Relaxed structures from a DFT study of N at the asymmetric 60° grain boundary (-9 3 4)/(-5 -1 20) in C11b MoSi2

They can include metastable forms and reference structures, such as a clean host or a free molecule. Learned potentials proposed many of the starting structures, and made any amorphous part.

The guest in the perfect crystal (Mo48NSi96), relaxed in r2SCAN:
145
Lattice="12.8071 0 0 -4.8027 12.6725 0 -6.4036 -4.8537 11.8517" pbc="T T T"
Mo 3.386 0.102 0.044
Mo 12.624 0.102 0.042
Mo 1.603 4.241 0.012
Mo 4.818 4.243 0.003
Mo 8.006 4.235 0
Mo 11.189 4.248 0.001
Mo 0.024 8.426 0.007
Mo 3.203 8.447 0.005
Mo 6.379 8.426 0.005
Mo -3.202 8.463 0.001
Mo 1.622 12.668 0
Mo 4.781 12.669 -0.001
Si -0.025 2.438 1
Si 3.228 2.436 1.002
Si 6.415 2.441 1.002
Si 9.595 2.441 1.001
Si 1.611 6.644 1.003
Si 4.797 6.646 1.002
Si -1.6 6.653 0.997
Si 8.001 6.652 0.996
Si -3.201 10.771 1.049
Si 0.014 10.87 0.999
Si 3.202 10.877 0.996
Si 6.39 10.87 0.998
Si 1.602 0.647 1.966
Si 4.835 0.614 1.996
Si 8.004 0.589 1.976
Si 11.175 0.614 1.994
Si -0.006 4.817 1.976
Si 3.21 4.814 1.98
Si 6.405 4.818 1.976
Si 9.603 4.821 1.973
Si -1.571 9.025 1.97
Si 1.609 9.034 1.978
Si 4.795 9.035 1.977
Si 7.975 9.026 1.97
Mo -4.798 11.465 2.943
Mo -1.604 11.465 2.945
Mo 6.408 -1.21 2.975
Mo 9.601 -1.21 2.974
Mo -1.618 3.029 2.979
Mo 1.602 3.032 2.976
Mo 4.819 3.027 2.984
Mo 8.005 3.019 2.97
Mo -3.203 7.248 2.96
Mo 0.003 7.239 2.971
Mo 3.203 7.24 2.975
Mo 6.402 7.238 2.97
Si -3.208 1.218 3.962
Si -0.003 1.226 3.954
Si 3.206 1.225 3.955
Si 6.411 1.219 3.965
Si -4.801 5.444 3.957
Si -1.605 5.445 3.957
Si 1.603 5.441 3.964
Si 4.805 5.442 3.966
Si -6.404 9.669 3.958
Si -3.202 9.672 3.951
Si 0.002 9.669 3.958
Si 3.202 9.662 3.967
Si -1.606 -0.624 4.935
Si 1.601 -0.619 4.921
Si 4.808 -0.624 4.937
Si 8.005 -0.627 4.941
Si -3.204 3.603 4.934
Si -0.002 3.605 4.929
Si 3.203 3.605 4.933
Si 6.408 3.603 4.939
Si -4.803 7.828 4.933
Si -1.601 7.828 4.933
Si 1.601 7.824 4.939
Si 4.804 7.824 4.94
Mo -3.202 -2.427 5.937
Mo 0 -2.419 5.92
Mo 3.203 -2.418 5.921
Mo 6.404 -2.426 5.938
Mo -4.801 1.8 5.931
Mo -1.603 1.798 5.924
Mo 1.602 1.801 5.924
Mo 4.802 1.8 5.929
Mo -6.398 6.025 5.926
Mo -3.202 6.029 5.924
Mo -0.005 6.026 5.926
Mo 3.204 6.026 5.94
Si -3.203 -0.002 6.924
Si 0.001 0.003 6.915
Si 3.201 0.004 6.916
Si 6.406 -0.001 6.925
Si -4.793 4.221 6.913
Si -1.61 4.222 6.91
Si 1.598 4.224 6.917
Si 4.806 4.223 6.919
Si 3.202 8.449 6.932
Si -6.402 8.453 6.926
Si -3.201 8.455 6.915
Si -0.001 8.453 6.925
Si -4.802 -1.846 7.911
Si -1.596 -1.838 7.897
Si 1.6 -1.835 7.892
Si 4.799 -1.837 7.897
Si -3.201 2.381 7.893
Si -0.007 2.381 7.89
Si 3.203 2.383 7.893
Si 6.409 2.379 7.894
Si -7.974 6.599 7.89
Si -4.795 6.611 7.894
Si -1.609 6.612 7.893
Si 1.571 6.599 7.889
Mo 0.004 -3.631 8.884
Mo 3.198 -3.63 8.884
Mo -4.801 0.58 8.893
Mo -1.603 0.583 8.888
Mo 1.599 0.593 8.886
Mo 4.805 0.587 8.89
Mo -6.378 4.793 8.87
Mo -3.202 4.808 8.885
Mo -0.025 4.794 8.867
Mo 3.202 4.818 8.896
Mo -8.008 9.02 8.909
Mo 1.605 9.021 8.908
Si 3.202 7.197 9.771
Si -6.406 -1.208 9.895
Si -3.198 -1.21 9.895
Si 0.006 -1.206 9.882
Si 3.196 -1.205 9.883
Si -8.003 2.997 9.878
Si -4.786 3.001 9.882
Si -1.617 3.001 9.88
Si 1.601 2.998 9.875
Si -6.39 7.232 9.878
Si -3.202 7.236 9.884
Si -0.014 7.234 9.877
Si -7.882 5.322 10.831
Si 1.479 5.322 10.829
Si -4.803 -3.017 10.908
Si -1.569 -3.019 10.863
Si 1.6 -3.049 10.858
Si 4.772 -3.018 10.862
Si -6.398 1.166 10.869
Si -3.201 1.166 10.87
Si -0.004 1.171 10.86
Si 3.2 1.175 10.859
Si -4.789 5.391 10.86
Si -1.614 5.392 10.859
N -9.604 6.99 11.513

The guest in the perfect crystal (Mo48NSi96), relaxed in r2SCAN:
145
Lattice="12.8071 0 0 -4.8027 12.6725 0 -6.4036 -4.8537 11.8517" pbc="T T T"
Mo -0.004 -0.001 0.008
Mo 6.422 -0.002 0.011
Mo 4.804 4.224 0.009
Mo 11.192 4.235 0.003
Mo 0.023 8.421 0.014
Mo 3.206 8.443 0.003
Mo -3.199 8.451 -0.001
Mo 6.402 8.453 0
Mo 3.311 -0.039 0.1
Si -0.027 2.427 0.983
Si 6.421 2.429 1.004
Si 9.601 2.429 0.987
Si -1.605 6.642 0.992
Si 1.611 6.637 0.999
Si 4.806 6.65 0.994
Si 7.999 6.653 0.991
Si 0.052 10.842 1.036
Si -3.188 10.858 1.007
Si 3.211 10.871 0.997
Si 6.401 10.88 0.99
Si 3.311 2.425 1.112
Si 1.615 0.591 1.993
Si 4.854 0.58 2.024
Si 8.013 0.588 1.976
Si 11.203 0.587 1.965
Si -0.006 4.805 1.967
Si 3.205 4.817 1.978
Si 6.407 4.817 1.974
Si 9.599 4.813 1.966
Si -1.599 9.022 1.979
Si 1.614 9.022 1.98
Si 4.804 9.035 1.971
Si 7.998 9.037 1.966
Mo 0.004 -1.204 2.946
Mo 3.209 -1.215 2.974
Mo 6.416 -1.217 2.974
Mo 9.606 -1.213 2.966
Mo -1.604 3.011 2.959
Mo 1.607 3.013 2.962
Mo 4.827 3.022 2.993
Mo 8.007 3.015 2.967
Mo -3.211 7.237 2.955
Mo -0.003 7.229 2.959
Mo 3.203 7.23 2.962
Mo 6.402 7.239 2.962
Si -1.611 5.434 3.947
Si -3.212 9.664 3.947
Si -3.203 1.214 3.957
Si -0.007 1.218 3.954
Si 3.205 1.218 3.973
Si 6.417 1.217 3.974
Si -4.807 5.439 3.955
Si 1.595 5.435 3.954
Si 4.805 5.441 3.963
Si -6.409 9.663 3.954
Si -0.006 9.657 3.954
Si 3.201 9.659 3.958
Si -1.607 -0.623 4.931
Si 1.59 -0.617 4.926
Si 4.797 -0.619 4.937
Si 8.003 -0.623 4.937
Si -3.205 3.6 4.932
Si -0.009 3.599 4.929
Si 3.198 3.606 4.94
Si 6.414 3.606 4.949
Si -4.811 7.825 4.928
Si -1.624 7.82 4.911
Si 1.593 7.82 4.923
Si 4.796 7.825 4.934
Mo -0.011 -2.419 5.917
Mo 3.17 -2.414 5.905
Mo 6.386 -2.413 5.9
Mo 9.597 -2.424 5.927
Mo -4.804 1.804 5.929
Mo -1.608 1.801 5.922
Mo 1.592 1.809 5.922
Mo 4.797 1.808 5.932
Mo -6.406 6.029 5.931
Mo -3.214 6.025 5.919
Mo -0.022 6.02 5.905
Mo 3.198 6.019 5.915
Si -0.07 8.434 6.843
Si -3.209 0.001 6.918
Si -0.01 0.006 6.915
Si 3.178 0.019 6.907
Si 6.397 0.011 6.915
Si -4.803 4.228 6.922
Si -1.611 4.225 6.912
Si 1.587 4.239 6.915
Si 4.8 4.233 6.922
Si 3.173 8.443 6.884
Si -6.411 8.453 6.919
Si -3.218 8.451 6.907
Si -1.61 -1.839 7.894
Si 1.584 -1.829 7.887
Si 4.732 -1.774 7.853
Si 7.976 -1.809 7.876
Si -3.206 2.387 7.896
Si -0.009 2.391 7.893
Si 3.189 2.396 7.892
Si 6.4 2.391 7.896
Si -4.808 6.611 7.894
Si -1.619 6.608 7.886
Si 1.563 6.64 7.873
Si 4.791 6.623 7.876
Mo 6.203 -3.564 8.709
Mo -3.197 -3.636 8.888
Mo -0.025 -3.638 8.892
Mo 3.158 -3.63 8.873
Mo -4.804 0.6 8.885
Mo -1.607 0.585 8.889
Mo 1.589 0.595 8.884
Mo 4.782 0.607 8.88
Mo -6.405 4.809 8.897
Mo -3.208 4.812 8.887
Mo -0.016 4.802 8.883
Mo 3.197 4.843 8.902
Si 6.368 -1.218 9.846
Si -3.212 -1.206 9.859
Si -0.006 -1.208 9.88
Si 3.184 -1.204 9.877
Si -8.008 3.005 9.879
Si -4.799 3.005 9.882
Si -1.605 3.011 9.879
Si 1.592 3.017 9.881
Si -6.384 7.219 9.894
Si -3.208 7.237 9.879
Si -0.036 7.228 9.85
N -5.212 -4.091 9.997
Si -9.353 6.995 10.058
Si 4.767 -3.025 10.842
Si -1.581 -3.048 10.879
Si 1.594 -3.05 10.855
Si -6.409 1.159 10.851
Si -3.201 1.168 10.857
Si -0.004 1.174 10.857
Si 3.191 1.176 10.855
Si -7.897 5.314 10.944
Si -4.786 5.386 10.864
Si -1.605 5.398 10.854
Si 1.572 5.403 10.851
Si -4.55 -3.004 11.154
Mo 3.202 -4.85 11.848
Mo -4.802 -0.662 11.842
Mo 1.593 -0.625 11.849
